Relaxed structures: P4mm PbTiO3(100) on P-43m Cu3NbSe4(100)

4 cells of PbTiO3(100) on 2 of Cu3NbSe4(100), with [010] along [011]; the film is strained by +2.1% and −3.8% in the plane and +0.6% along its normal. The learned potential PET-MAD placed the film on the substrate, for up to three pairs of terminations. DFT then relaxed up to 6 Å on each side of the interface, with the rest of the substrate held and the rest of the film rigid, and the same atoms of each slab alone.

The interface (24 Cu, 8 Nb, 60 O, 20 Pb, 32 Se and 20 Ti atoms), relaxed in r2SCAN+rVV10:
164
Lattice="5.6223 5.6223 0 -5.6223 5.6223 0 0 0 56" pbc="T T F"
Cu 2.804 2.813 7.432
Se -1.383 4.239 8.546
Se 1.382 7.003 8.543
Se 1.373 1.376 8.568
Se -1.377 9.865 8.566
Nb 2.81 8.432 9.878
Nb 2.809 2.81 10.017
Cu -0.012 2.856 9.969
Cu -2.77 5.608 9.967
Cu 2.76 5.633 9.969
Cu 0.01 8.381 9.968
Se 4.21 7.029 11.338
Se 1.406 9.831 11.338
Se 1.393 4.223 11.404
Se -1.401 7.014 11.402
Cu -2.811 2.811 12.761
Cu 2.811 2.811 12.761
Se 1.397 1.397 14.157
Se -1.397 4.226 14.157
Se 4.226 4.226 14.157
Se 1.397 7.019 14.157
Nb -2.811 2.811 15.572
Cu 0 2.811 15.572
Nb 2.811 2.811 15.572
Cu -2.811 5.622 15.572
Cu 2.811 5.622 15.572
Cu 0 8.433 15.572
Se -1.397 1.397 16.986
Se -4.226 4.226 16.986
Se 1.397 4.226 16.986
Se -1.397 7.019 16.986
Cu -2.811 2.811 18.383
Cu 2.811 2.811 18.383
Se 1.397 1.397 19.78
Se -1.397 4.226 19.78
Se 4.226 4.226 19.78
Se 1.397 7.019 19.78
Nb -2.811 2.811 21.194
Cu 0 2.811 21.194
Nb 2.811 2.811 21.194
Cu -2.811 5.622 21.194
Cu 2.811 5.622 21.194
Cu 0 8.433 21.194
Se -1.397 1.397 22.608
Se -4.226 4.226 22.608
Se 1.397 4.226 22.608
Se -1.397 7.019 22.608
Cu -2.807 2.816 23.959
Cu -2.811 8.432 24.035
Se -1.381 4.241 25.333
Se 1.384 7.009 25.323
Se 4.211 4.21 25.433
Se -4.206 7.035 25.443
Nb -2.809 2.809 26.707
Cu 0.006 2.871 26.791
Cu -2.748 5.628 26.797
Cu 2.745 5.615 26.779
Cu -0.006 8.37 26.784
Nb 2.812 2.816 26.906
Se 4.234 7.001 28.132
Se 1.392 9.847 28.142
Se 1.355 4.271 28.213
Se -1.358 6.988 28.219
Cu 2.796 8.397 29.338
O -5.579 5.647 31.034
O 2.828 5.698 31.049
O 0.015 2.845 31.079
O 2.856 2.879 31.087
Ti 1.693 4.274 31.13
O -2.792 5.66 31.106
O 0.01 5.702 31.111
Ti -1.159 7.156 31.141
O 0.066 8.468 31.076
Ti -1.134 1.44 31.206
O -2.774 2.871 31.185
Ti -4.101 4.437 31.223
Pb -1.132 4.329 32.733
Pb 1.654 7.087 32.79
O -1.361 1.399 33.022
O -4.239 4.298 33.043
O 1.437 4.265 32.993
O -1.398 7.116 33.014
Pb -3.882 7.206 33.001
Pb -1.14 9.912 33.106
O 0.001 0.036 35.006
Ti -1.154 1.509 35.005
O -2.78 2.861 35
O 0.044 2.862 34.987
O 2.826 2.868 34.963
Ti -3.94 4.291 35.012
Ti 1.636 4.323 34.993
O -2.786 5.704 34.987
O 0.034 5.673 34.996
O 2.843 5.673 34.982
Ti -1.143 7.085 34.998
O 0.013 8.508 34.979
O -1.419 1.454 36.932
O -4.231 4.265 36.932
Pb -1.035 4.341 36.932
O 1.392 4.265 36.932
O -1.419 7.077 36.932
Pb -3.846 7.152 36.932
Pb 1.776 7.152 36.932
Pb -1.035 9.964 36.932
O -0.003 0.015 38.89
Ti -1.162 1.507 38.89
O -2.814 2.826 38.89
O 2.808 2.826 38.89
O 0.017 2.88 38.891
Ti -3.973 4.319 38.89
Ti 1.649 4.319 38.89
O -0.003 5.637 38.89
O -2.794 5.691 38.891
O 2.828 5.691 38.891
Ti -1.162 7.13 38.89
O 0.017 8.502 38.891
O -1.419 1.454 40.851
O -4.231 4.265 40.851
Pb -1.035 4.341 40.851
O 1.392 4.265 40.851
O -1.419 7.077 40.851
Pb -3.846 7.152 40.851
Pb 1.776 7.152 40.851
Pb -1.035 9.964 40.851
O -0.003 0.015 42.809
Ti -1.162 1.507 42.808
O -2.814 2.826 42.809
O 2.808 2.826 42.809
O 0.017 2.88 42.809
Ti -3.973 4.319 42.808
Ti 1.649 4.319 42.808
O -0.003 5.637 42.809
O -2.794 5.691 42.809
O 2.828 5.691 42.809
Ti -1.162 7.13 42.808
O 0.017 8.502 42.809
O -1.433 1.448 44.749
O -4.244 4.26 44.749
Pb -1.012 4.349 44.718
O 1.379 4.26 44.749
O -1.433 7.071 44.749
Pb -3.823 7.16 44.718
Pb 1.799 7.16 44.718
Pb -1.012 9.972 44.718
O 2.792 2.816 46.744
O -0.019 5.627 46.744
O 5.604 5.627 46.744
O 2.793 8.438 46.744
Ti -1.156 1.487 46.774
O -0.011 2.924 46.751
Ti -3.967 4.298 46.774
Ti 1.655 4.298 46.774
O -2.822 5.735 46.751
O 2.8 5.735 46.751
Ti -1.156 7.11 46.774
O -0.011 8.546 46.751
O -1.435 1.46 48.622
O -4.246 4.271 48.622
Pb -0.879 4.309 48.57
O 1.377 4.271 48.622
Pb -3.69 7.12 48.57
O -1.435 7.082 48.622
Pb 1.932 7.12 48.57
Pb -0.879 9.931 48.57

The strained slab of P4mm PbTiO3(100) alone (60 O, 20 Pb and 20 Ti atoms), relaxed in r2SCAN+rVV10:
100
Lattice="5.6223 5.6223 0 -5.6223 5.6223 0 0 0 30.72" pbc="T T F"
O -2.786 2.86 6.549
O 0.025 5.671 6.549
O -2.82 5.691 6.596
O -0.008 8.502 6.595
O -0.014 0.1 6.685
O 0.018 2.864 6.675
O 2.797 2.912 6.684
Ti -3.958 4.224 6.748
O 2.829 5.675 6.673
Ti -1.147 7.036 6.748
Ti -1.226 1.541 6.786
Ti 1.586 4.353 6.785
Pb -3.989 7.084 8.221
Pb -1.178 9.895 8.222
O -1.433 1.527 8.605
O -4.148 4.223 8.558
Pb -1.123 4.309 8.648
O 1.378 4.339 8.604
O -1.337 7.034 8.558
Pb 1.687 7.12 8.651
O 0.035 0.057 10.576
Ti -1.133 1.463 10.588
O -2.81 2.863 10.565
O 0.01 2.9 10.553
O 2.846 2.868 10.576
Ti -3.98 4.324 10.577
Ti 1.678 4.274 10.588
O -2.772 5.668 10.557
O 0.001 5.674 10.564
O 2.821 5.712 10.554
Ti -1.169 7.135 10.577
O 0.039 8.479 10.557
O -1.423 1.456 12.505
O -4.234 4.267 12.505
Pb -1.038 4.343 12.505
O 1.388 4.267 12.505
O -1.423 7.078 12.505
Pb -3.849 7.154 12.505
Pb 1.773 7.154 12.505
Pb -1.038 9.965 12.505
O -0.007 0.016 14.463
Ti -1.165 1.509 14.463
O -2.818 2.827 14.463
O 2.804 2.828 14.463
O 0.014 2.881 14.464
Ti -3.976 4.32 14.463
Ti 1.646 4.32 14.463
O -0.007 5.639 14.463
O -2.797 5.693 14.464
O 2.825 5.693 14.464
Ti -1.165 7.131 14.463
O 0.014 8.504 14.464
O -1.423 1.456 16.424
O -4.234 4.267 16.424
Pb -1.038 4.343 16.423
O 1.388 4.267 16.424
O -1.423 7.078 16.424
Pb -3.849 7.154 16.423
Pb 1.773 7.154 16.423
Pb -1.038 9.965 16.423
O -0.007 0.016 18.381
Ti -1.165 1.509 18.381
O -2.818 2.827 18.381
O 2.804 2.828 18.381
O 0.014 2.881 18.382
Ti -3.976 4.32 18.381
Ti 1.646 4.32 18.381
O -0.007 5.639 18.381
O -2.797 5.693 18.382
O 2.825 5.693 18.382
Ti -1.165 7.131 18.381
O 0.014 8.504 18.382
O -1.436 1.45 20.322
O -4.247 4.261 20.322
O 1.375 4.261 20.322
Pb -1.015 4.351 20.291
O -1.436 7.072 20.322
Pb -3.826 7.162 20.291
Pb 1.796 7.162 20.291
Pb -1.015 9.973 20.291
Ti -1.159 1.489 22.347
O 2.789 2.817 22.316
O -0.014 2.925 22.324
Ti -3.97 4.3 22.347
Ti 1.652 4.3 22.347
O -0.022 5.628 22.316
O 5.6 5.628 22.316
O -2.826 5.736 22.324
O 2.797 5.736 22.324
Ti -1.159 7.111 22.347
O 2.789 8.44 22.316
O -0.014 8.547 22.324
Pb -0.882 4.311 24.143
Pb -3.693 7.122 24.143
Pb 1.929 7.122 24.143
Pb -0.882 9.933 24.143
O -1.438 1.461 24.195
O -4.249 4.272 24.195
O 1.373 4.272 24.195
O -1.438 7.084 24.195

The interface (24 Cu, 8 Nb, 60 O, 20 Pb, 32 Se and 20 Ti atoms), relaxed in r2SCAN+rVV10:
164
Lattice="5.6223 5.6223 0 -5.6223 5.6223 0 0 0 56" pbc="T T F"
Cu 2.804 2.813 7.317
Se -1.383 4.239 8.432
Se 1.382 7.003 8.429
Se 1.373 1.376 8.453
Se -1.377 9.865 8.451
Nb 2.81 8.432 9.763
Nb 2.809 2.81 9.902
Cu -0.012 2.856 9.854
Cu -2.77 5.608 9.852
Cu 2.76 5.633 9.854
Cu 0.01 8.381 9.853
Se 4.21 7.029 11.224
Se 1.406 9.831 11.224
Se 1.393 4.223 11.289
Se -1.401 7.014 11.287
Cu -2.811 2.811 12.646
Cu 2.811 2.811 12.646
Se 1.397 1.397 14.043
Se -1.397 4.226 14.043
Se 4.226 4.226 14.043
Se 1.397 7.019 14.043
Nb -2.811 2.811 15.457
Cu 0 2.811 15.457
Nb 2.811 2.811 15.457
Cu -2.811 5.622 15.457
Cu 2.811 5.622 15.457
Cu 0 8.433 15.457
Se -1.397 1.397 16.872
Se -4.226 4.226 16.872
Se 1.397 4.226 16.872
Se -1.397 7.019 16.872
Cu -2.811 2.811 18.268
Cu 2.811 2.811 18.268
Se 1.397 1.397 19.665
Se -1.397 4.226 19.665
Se 4.226 4.226 19.665
Se 1.397 7.019 19.665
Nb -2.811 2.811 21.079
Cu 0 2.811 21.079
Nb 2.811 2.811 21.079
Cu -2.811 5.622 21.079
Cu 2.811 5.622 21.079
Cu 0 8.433 21.079
Se -1.397 1.397 22.494
Se -4.226 4.226 22.494
Se 1.397 4.226 22.494
Se -1.397 7.019 22.494
Cu -2.81 2.814 23.855
Cu 2.813 2.816 23.908
Se -1.392 4.239 25.22
Se 1.394 7.022 25.228
Se 1.408 1.415 25.298
Se 4.216 4.224 25.298
Nb -2.809 2.821 26.628
Cu 0.008 2.873 26.646
Cu -2.752 5.644 26.652
Cu 2.772 5.63 26.654
Cu -0.007 8.395 26.656
Nb 2.809 2.822 26.758
Se -4.222 4.24 28.037
Se -1.384 1.406 28.058
Se 1.363 4.273 28.07
Se -1.378 7.015 28.092
Cu -2.778 2.792 29.319
Pb 0.253 3.067 31.09
Pb 3.019 5.533 31.147
O 2.524 8.687 31.131
O 2.548 3.116 31.186
O -0.26 5.417 31.185
O 5.315 5.401 31.176
Pb -2.559 5.695 31.186
Pb 0.125 8.645 31.186
O -4.283 6.939 32.949
O -1.501 7.173 32.935
Ti -0.006 0.077 33.009
O -1.501 1.561 32.972
Ti -2.815 2.861 33.046
Ti 2.79 2.878 33.038
Ti 0.011 5.686 33.031
O 1.329 6.95 32.975
O 1.014 4.076 33.125
O -1.82 4.427 33.094
O 3.825 4.422 33.136
O 1.005 9.696 33.097
O 2.536 2.806 35.032
O -0.28 5.66 35.025
O 5.359 5.664 35.023
O 2.548 8.443 35.014
Pb 0.094 2.916 35.066
Pb -2.712 5.72 35.059
Pb 2.918 5.716 35.058
Pb 0.095 8.555 35.059
Ti -0.014 0.077 36.974
O 1.165 1.45 36.975
Ti -2.825 2.888 36.974
Ti 2.797 2.888 36.974
O 1.145 4.207 36.974
O -1.646 4.261 36.975
O 3.976 4.261 36.975
Ti -0.014 5.699 36.974
O -1.667 7.018 36.974
O 3.956 7.018 36.974
O 1.165 7.072 36.975
O 1.145 9.829 36.974
O 2.539 2.835 38.935
Pb 0.113 2.911 38.934
O -0.272 5.646 38.935
O 5.351 5.646 38.935
Pb -2.698 5.722 38.934
Pb 2.924 5.722 38.934
Pb 0.113 8.533 38.934
O 2.539 8.457 38.935
Ti -0.014 0.077 40.892
O 1.165 1.45 40.893
Ti -2.825 2.888 40.892
Ti 2.797 2.888 40.892
O 1.145 4.207 40.892
O -1.646 4.261 40.893
O 3.976 4.261 40.893
Ti -0.014 5.699 40.892
O -1.667 7.018 40.892
O 3.956 7.018 40.892
O 1.165 7.072 40.893
O 1.145 9.829 40.892
O 2.539 2.835 42.853
Pb 0.113 2.911 42.853
O -0.272 5.646 42.853
O 5.351 5.646 42.853
Pb -2.698 5.722 42.853
Pb 2.924 5.722 42.853
Pb 0.113 8.533 42.853
O 2.539 8.457 42.853
Ti 0.002 0.057 44.769
O 1.167 1.449 44.798
Ti -2.809 2.868 44.769
Ti 2.813 2.868 44.769
O 1.158 4.237 44.788
O -1.644 4.26 44.798
O 3.978 4.26 44.798
Ti 0.002 5.679 44.769
O -1.653 7.048 44.788
O 3.969 7.048 44.788
O 1.167 7.071 44.798
O 1.158 9.859 44.788
O 2.568 2.846 46.765
O -0.243 5.657 46.765
O 5.379 5.657 46.765
O 2.568 8.468 46.765
Pb 0.042 2.878 46.909
Pb -2.769 5.689 46.909
Pb 2.853 5.689 46.909
Pb 0.042 8.501 46.909
Ti -0.021 0.051 48.578
Ti -2.832 2.862 48.578
Ti 2.79 2.862 48.578
Ti -0.021 5.673 48.578
O 1.161 1.44 48.718
O -1.65 4.251 48.718
O 1.16 4.259 48.713
O 3.972 4.251 48.718
O -1.651 7.07 48.713
O 1.161 7.062 48.718
O 3.971 7.07 48.713
O 1.16 9.881 48.713

The strained slab of P4mm PbTiO3(100) alone (60 O, 20 Pb and 20 Ti atoms), relaxed in r2SCAN+rVV10:
100
Lattice="5.6223 5.6223 0 -5.6223 5.6223 0 0 0 30.72" pbc="T T F"
Pb 0.228 3.008 6.591
O -3.101 3.143 6.586
O 2.522 3.142 6.588
O -0.287 5.399 6.589
O 5.335 5.399 6.589
Pb -2.583 5.538 6.59
Pb 3.04 5.54 6.591
Pb 0.229 8.631 6.59
Ti -0.014 0.075 8.431
O 1.315 1.339 8.352
O -1.502 1.566 8.366
Ti -2.823 2.863 8.434
Ti 2.799 2.863 8.431
Ti -0.014 5.698 8.431
O 1.315 6.961 8.351
O -1.502 7.188 8.367
O 0.971 4.073 8.539
O -1.841 4.459 8.536
O 3.783 4.459 8.537
O 0.97 9.695 8.538
O 2.527 2.823 10.442
O -0.279 5.675 10.441
O 5.342 5.675 10.441
O 2.527 8.445 10.441
Pb 0.099 2.934 10.487
Pb -2.708 5.727 10.482
Pb 2.914 5.724 10.483
Pb 0.098 8.556 10.487
Ti -0.02 0.089 12.389
O 1.159 1.461 12.39
Ti -2.831 2.9 12.389
Ti 2.792 2.9 12.389
O 1.139 4.219 12.39
O -1.652 4.273 12.39
O 3.97 4.273 12.39
Ti -0.02 5.711 12.389
O -1.672 7.03 12.39
O 3.95 7.03 12.39
O 1.159 7.084 12.39
O 1.139 9.841 12.39
O 2.534 2.847 14.351
Pb 0.107 2.923 14.35
Pb -2.704 5.734 14.35
O -0.277 5.658 14.351
Pb 2.918 5.734 14.35
O 5.345 5.658 14.351
Pb 0.107 8.545 14.35
O 2.534 8.469 14.351
Ti -0.02 0.089 16.308
O 1.159 1.461 16.309
Ti -2.831 2.9 16.308
Ti 2.792 2.9 16.308
O 1.139 4.219 16.308
O -1.652 4.273 16.309
O 3.97 4.273 16.309
Ti -0.02 5.711 16.308
O -1.672 7.03 16.308
O 3.95 7.03 16.308
O 1.159 7.084 16.309
O 1.139 9.841 16.308
O 2.534 2.847 18.269
Pb 0.107 2.923 18.269
Pb -2.704 5.734 18.269
O -0.277 5.658 18.269
Pb 2.918 5.734 18.269
O 5.345 5.658 18.269
Pb 0.107 8.545 18.269
O 2.534 8.469 18.269
Ti -0.004 0.069 20.185
O 1.161 1.461 20.213
Ti -2.815 2.88 20.185
Ti 2.807 2.88 20.185
O 1.152 4.248 20.204
O -1.65 4.272 20.213
O 3.972 4.272 20.213
Ti -0.004 5.691 20.185
O -1.659 7.06 20.204
O 1.161 7.083 20.213
O 3.963 7.06 20.204
O 1.152 9.871 20.204
O 2.562 2.858 22.181
O -0.249 5.669 22.181
O 5.373 5.669 22.181
O 2.562 8.48 22.181
Pb 0.036 2.89 22.325
Pb -2.775 5.701 22.325
Pb 2.847 5.701 22.325
Pb 0.036 8.512 22.325
Ti -0.027 0.063 23.994
Ti -2.838 2.874 23.994
Ti 2.784 2.874 23.994
Ti -0.027 5.685 23.994
O 1.155 1.451 24.134
O -1.656 4.263 24.134
O 1.155 4.271 24.128
O 3.966 4.263 24.134
O -1.656 7.082 24.128
O 1.155 7.074 24.134
O 3.966 7.082 24.128
O 1.155 9.893 24.128
